Relaxed structures: R-3 TiNb3O6(11-20) on R-3m NaHF2(01-12)

1 cell of TiNb3O6(11-20) on 4 of NaHF2(01-12), with [1-10-1] along [2-1-10]; the film is strained by +3.5% and −1.8% in the plane and −0.5% along its normal. The learned potential PET-MAD placed the film on the substrate, for up to three pairs of terminations. DFT then relaxed up to 6 Å on each side of the interface, with the rest of the substrate held and the rest of the film rigid, and the same atoms of each slab alone.

The interface (56 F, 28 H, 28 Na, 36 Nb, 72 O and 12 Ti atoms), relaxed in r2SCAN+rVV10:
232
Lattice="-6.7182 0 0 -3.3591 -9.9352 0 0 0 56" pbc="T T F"
F -8.399 -8.352 6.937
F -5.04 -8.352 6.937
F -5.04 -3.385 6.937
F -1.681 -3.385 6.937
H -8.399 -9.377 7.295
H -5.04 -9.377 7.295
H -5.04 -4.41 7.295
H -1.681 -4.41 7.295
Na -6.72 -6.979 7.375
Na -3.36 -6.979 7.375
Na -6.72 -2.011 7.375
Na -3.36 -2.011 7.375
F -8.398 -5.52 7.709
F -5.039 -5.52 7.709
F -5.039 -0.552 7.709
F -1.68 -0.552 7.709
F -6.719 -7.155 9.62
F -3.36 -7.155 9.62
F -6.719 -2.187 9.62
F -3.36 -2.187 9.62
Na -8.4 -5.705 10.015
Na -5.041 -5.705 10.015
Na -5.041 -0.738 10.015
Na -1.682 -0.738 10.015
H -6.719 -8.194 10.06
H -3.36 -8.194 10.06
H -6.719 -3.226 10.06
H -3.36 -3.226 10.06
F -6.72 -9.241 10.49
F -3.361 -9.241 10.49
F -6.72 -4.273 10.49
F -3.361 -4.273 10.49
F -8.398 -5.981 12.299
F -5.039 -5.981 12.299
F -5.039 -1.013 12.299
F -1.68 -1.013 12.299
Na -6.718 -9.511 12.742
Na -3.359 -9.511 12.742
H -8.398 -7.027 12.742
H -5.039 -7.027 12.742
Na -6.718 -4.543 12.742
Na -3.359 -4.543 12.742
H -5.039 -2.059 12.742
H -1.68 -2.059 12.742
F -8.398 -8.072 13.186
F -5.039 -8.072 13.186
F -5.039 -3.105 13.186
F -1.68 -3.105 13.186
F -6.718 -9.813 14.977
F -3.359 -9.813 14.977
F -6.718 -4.845 14.977
F -3.359 -4.845 14.977
Na -8.398 -8.375 15.421
Na -5.039 -8.375 15.421
H -6.718 -5.891 15.421
H -3.359 -5.891 15.421
Na -5.039 -3.407 15.421
Na -1.68 -3.407 15.421
H -6.718 -0.923 15.421
H -3.359 -0.923 15.421
F -6.718 -6.937 15.864
F -3.359 -6.937 15.864
F -6.718 -1.969 15.864
F -3.359 -1.969 15.864
F -8.398 -8.677 17.655
F -5.039 -8.677 17.655
F -5.039 -3.709 17.655
F -1.68 -3.709 17.655
H -8.398 -9.723 18.099
H -5.039 -9.723 18.099
Na -6.718 -7.239 18.099
Na -3.359 -7.239 18.099
H -5.039 -4.755 18.099
H -1.68 -4.755 18.099
Na -6.718 -2.271 18.099
Na -3.359 -2.271 18.099
F -8.398 -5.801 18.542
F -5.039 -5.801 18.542
F -5.039 -0.834 18.542
F -1.68 -0.834 18.542
F -6.747 -7.662 20.328
F -3.512 -7.525 20.312
F -6.768 -2.454 20.378
F -3.349 -2.518 20.37
H -6.824 -3.55 20.555
Na -8.513 -6.238 20.672
H -3.421 -8.617 20.803
F -6.885 -4.675 20.806
H -3.317 -3.566 20.773
Na -5.131 -6.115 20.876
Na -5.037 -1.041 20.852
Na -1.728 -0.983 20.897
H -6.781 -8.578 20.954
F -3.345 -9.602 21.227
F -3.324 -4.621 21.236
F -6.789 -9.553 21.597
F -8.142 -7.123 22.678
Na -7.477 -4.609 22.892
F -5.186 -1.852 23.015
F -5.571 -5.763 23.113
Na -4.224 -4.063 23.224
F -2.591 -2.416 23.378
H -8.566 -7.358 23.547
H -1.992 -1.283 23.529
F -1.565 -0.356 23.631
Na -6.8 -8.993 23.945
H -5.13 -1.514 23.913
O -2.406 -5.058 24.356
H -5.975 -5.924 24.45
O -7.02 -3.144 24.628
F -8.737 -7.872 24.815
F -4.85 -0.738 25.243
Na -3.597 -9.612 25.337
O -6.36 -5.863 25.412
Nb -2.16 -3.335 25.36
F -5.441 -8.331 25.728
Nb -8.488 -5.969 25.98
O -4.235 -3.407 26.008
Nb -6.396 -3.885 26.307
O -2.417 -1.499 26.378
O -3.664 -6.386 26.639
Ti -5.435 -6.914 27.001
Ti -4.275 -1.564 26.97
O -6.155 -2.067 27.302
O -7.466 -7.003 27.505
Nb -3.42 -4.543 27.634
O -5.597 -5.155 27.884
Nb -1.378 -2.498 27.904
O -4.138 -0.089 28.128
O -5.264 -8.004 28.487
O -3.491 -2.65 28.474
Nb -7.604 -5.131 28.579
Nb -7.249 -8.33 29.225
O -2.832 -5.511 29.326
O -1.334 -0.865 29.363
O -7.377 -3.42 29.68
O -9.224 -8.365 29.939
Nb -3.401 -1.014 29.93
Nb -4.691 -8.923 30.201
O -7.323 -6.497 30.279
O -5.339 -1.413 30.535
Ti -2.675 -6.521 30.887
Ti -7.113 -1.986 30.856
O -4.438 -7.089 31.217
O -2.462 -2.014 31.462
Nb -8.447 -9.519 31.555
Nb -6.39 -7.489 31.81
O -0.55 -0.135 31.801
O -2.391 -5.088 32.093
O -8.463 -7.625 32.398
O -6.986 -3 32.44
Nb -2.538 -0.172 32.51
Nb -2.206 -3.371 33.172
O -4.484 -0.542 33.24
O -6.362 -5.851 33.284
O -5.712 -8.389 33.586
Nb -8.433 -5.988 33.868
O -4.197 -3.398 33.874
Nb -6.371 -3.953 34.123
O -2.285 -1.523 34.213
O -3.675 -6.381 34.453
Ti -5.433 -6.954 34.787
Ti -4.354 -1.553 34.818
O -6.118 -2.122 35.148
O -7.501 -6.982 35.394
Nb -3.408 -4.551 35.486
O -5.589 -5.103 35.732
Nb -1.351 -2.521 35.742
O -4.071 -0.12 36.024
O -3.425 -2.657 36.329
O -5.307 -7.967 36.371
Nb -7.576 -5.14 36.441
Nb -7.245 -8.338 37.103
O -2.804 -5.51 37.172
O -1.323 -0.883 37.215
O -7.391 -3.421 37.517
O -9.236 -8.365 37.805
Nb -3.394 -1.021 37.799
Nb -4.692 -8.921 38.054
O -7.323 -6.49 38.144
O -5.354 -1.413 38.385
Ti -2.675 -6.521 38.749
Ti -7.113 -1.986 38.718
O -4.438 -7.089 39.08
O -2.462 -2.014 39.325
Nb -8.447 -9.519 39.417
Nb -6.39 -7.489 39.673
O -0.55 -0.135 39.663
O -2.391 -5.088 39.955
O -8.463 -7.625 40.261
O -6.986 -3 40.302
Nb -2.538 -0.172 40.372
Nb -2.206 -3.371 41.034
O -6.362 -5.851 41.146
O -4.484 -0.542 41.103
O -5.712 -8.389 41.448
Nb -8.433 -5.988 41.73
O -4.197 -3.398 41.736
Nb -6.371 -3.953 41.986
O -2.285 -1.523 42.075
O -3.675 -6.381 42.316
Ti -5.433 -6.954 42.649
Ti -4.354 -1.553 42.681
O -6.118 -2.122 43.011
O -7.495 -6.977 43.254
Nb -3.41 -4.553 43.365
O -5.589 -5.109 43.6
Nb -1.355 -2.532 43.576
O -4.072 -0.162 43.922
O -5.287 -7.965 44.224
O -3.417 -2.664 44.194
Nb -7.564 -5.132 44.301
Nb -7.192 -8.363 44.963
O -1.301 -0.827 44.987
O -2.78 -5.447 45.116
O -7.301 -3.411 45.39
O -9.246 -8.409 45.571
Nb -3.359 -1.03 45.715
Nb -4.719 -8.88 45.941
O -7.314 -6.472 45.956
O -5.31 -1.409 46.33
Ti -7.207 -1.811 46.364
Ti -2.658 -6.788 46.456
O -4.484 -7.003 46.893
O -2.193 -1.967 47.22
Nb -8.389 -9.543 47.375
O -0.475 -0.062 47.523
Nb -6.398 -7.492 47.568
O -8.494 -7.523 47.99
Nb -2.5 -0.131 48.295
O -4.308 -0.492 48.918
O -5.706 -8.322 49.166

The strained slab of R-3 TiNb3O6(11-20) alone (36 Nb, 72 O and 12 Ti atoms), relaxed in r2SCAN+rVV10:
120
Lattice="-6.7182 0 0 -3.3591 -9.9352 0 0 0 38.4" pbc="T T F"
O -2.569 -5.037 6.805
O -7.308 -2.911 7.062
Nb -2.409 -3.306 7.699
O -6.47 -5.824 8.012
Nb -8.553 -5.847 8.386
O -4.442 -3.35 8.492
Nb -6.6 -3.785 8.598
O -2.734 -1.446 8.787
O -3.767 -6.33 9.072
Ti -5.569 -6.586 9.502
Ti -4.437 -1.594 9.613
O -6.329 -1.997 9.679
O -7.637 -6.876 10.018
Nb -3.554 -4.475 10.039
Nb -1.544 -2.396 10.272
O -5.704 -4.999 10.432
O -7.672 -9.934 10.596
O -5.468 -7.939 10.864
Nb -7.766 -5.016 11.028
O -3.629 -2.603 10.984
Nb -7.393 -8.226 11.659
O -2.967 -5.398 11.754
O -1.485 -0.766 11.781
O -7.535 -3.283 12.067
O -9.376 -8.255 12.376
Nb -3.535 -0.908 12.385
Nb -4.839 -8.813 12.606
O -7.474 -6.384 12.723
O -5.487 -1.315 12.971
Ti -2.82 -6.416 13.319
Ti -7.258 -1.882 13.288
O -4.583 -6.985 13.649
O -2.608 -1.91 13.895
Nb -8.592 -9.414 13.987
Nb -6.536 -7.384 14.243
O -0.695 -0.031 14.233
O -2.537 -4.983 14.525
O -8.609 -7.52 14.83
O -7.132 -2.895 14.872
Nb -2.683 -0.068 14.942
Nb -2.351 -3.266 15.604
O -6.507 -5.746 15.716
O -4.629 -0.437 15.673
O -5.857 -8.284 16.018
Nb -8.579 -5.884 16.3
O -4.342 -3.293 16.306
Nb -6.517 -3.849 16.555
O -2.43 -1.418 16.645
O -3.82 -6.276 16.886
Ti -5.578 -6.849 17.219
Ti -4.5 -1.448 17.25
O -6.263 -2.017 17.581
O -7.646 -6.878 17.826
Nb -3.554 -4.447 17.918
O -5.734 -4.998 18.165
Nb -1.497 -2.417 18.174
O -4.216 -0.016 18.456
O -5.452 -7.862 18.803
O -3.57 -2.553 18.762
Nb -7.722 -5.035 18.873
Nb -7.39 -8.234 19.535
O -2.95 -5.405 19.604
O -1.469 -0.779 19.647
O -7.537 -3.317 19.949
O -9.381 -8.261 20.237
Nb -3.54 -0.916 20.231
Nb -4.837 -8.816 20.487
O -7.469 -6.386 20.576
O -5.5 -1.309 20.817
Ti -2.82 -6.416 21.182
Ti -7.258 -1.882 21.151
O -4.583 -6.985 21.512
Nb -8.592 -9.414 21.849
O -2.608 -1.91 21.757
Nb -6.536 -7.384 22.105
O -0.695 -0.031 22.096
O -2.537 -4.983 22.387
O -8.609 -7.52 22.693
O -7.132 -2.895 22.735
Nb -2.683 -0.068 22.804
Nb -2.351 -3.266 23.466
O -4.629 -0.437 23.535
O -6.507 -5.746 23.579
O -5.857 -8.284 23.88
Nb -8.579 -5.884 24.163
O -4.342 -3.293 24.169
Nb -6.517 -3.849 24.418
O -2.43 -1.418 24.508
O -3.82 -6.276 24.748
Ti -5.578 -6.849 25.082
Ti -4.5 -1.448 25.113
O -6.263 -2.017 25.443
O -7.64 -6.872 25.686
Nb -3.555 -4.448 25.797
O -5.734 -5.004 26.032
Nb -1.501 -2.428 26.008
O -4.217 -0.058 26.355
O -3.563 -2.56 26.626
O -5.432 -7.86 26.656
Nb -7.71 -5.028 26.733
Nb -7.338 -8.258 27.395
O -1.446 -0.723 27.42
O -2.925 -5.343 27.548
O -7.446 -3.307 27.822
O -9.391 -8.305 28.003
Nb -3.505 -0.925 28.148
Nb -4.864 -8.775 28.373
O -7.46 -6.367 28.388
Ti -0.634 -1.707 28.796
O -5.455 -1.304 28.762
Ti -2.803 -6.683 28.889
O -4.629 -6.898 29.325
O -2.339 -1.863 29.652
Nb -8.534 -9.439 29.807
O -3.979 -9.892 29.955
Nb -6.543 -7.387 30
O -8.639 -7.419 30.422
Nb -2.646 -0.026 30.728
O -4.453 -0.388 31.35
O -5.851 -8.217 31.598
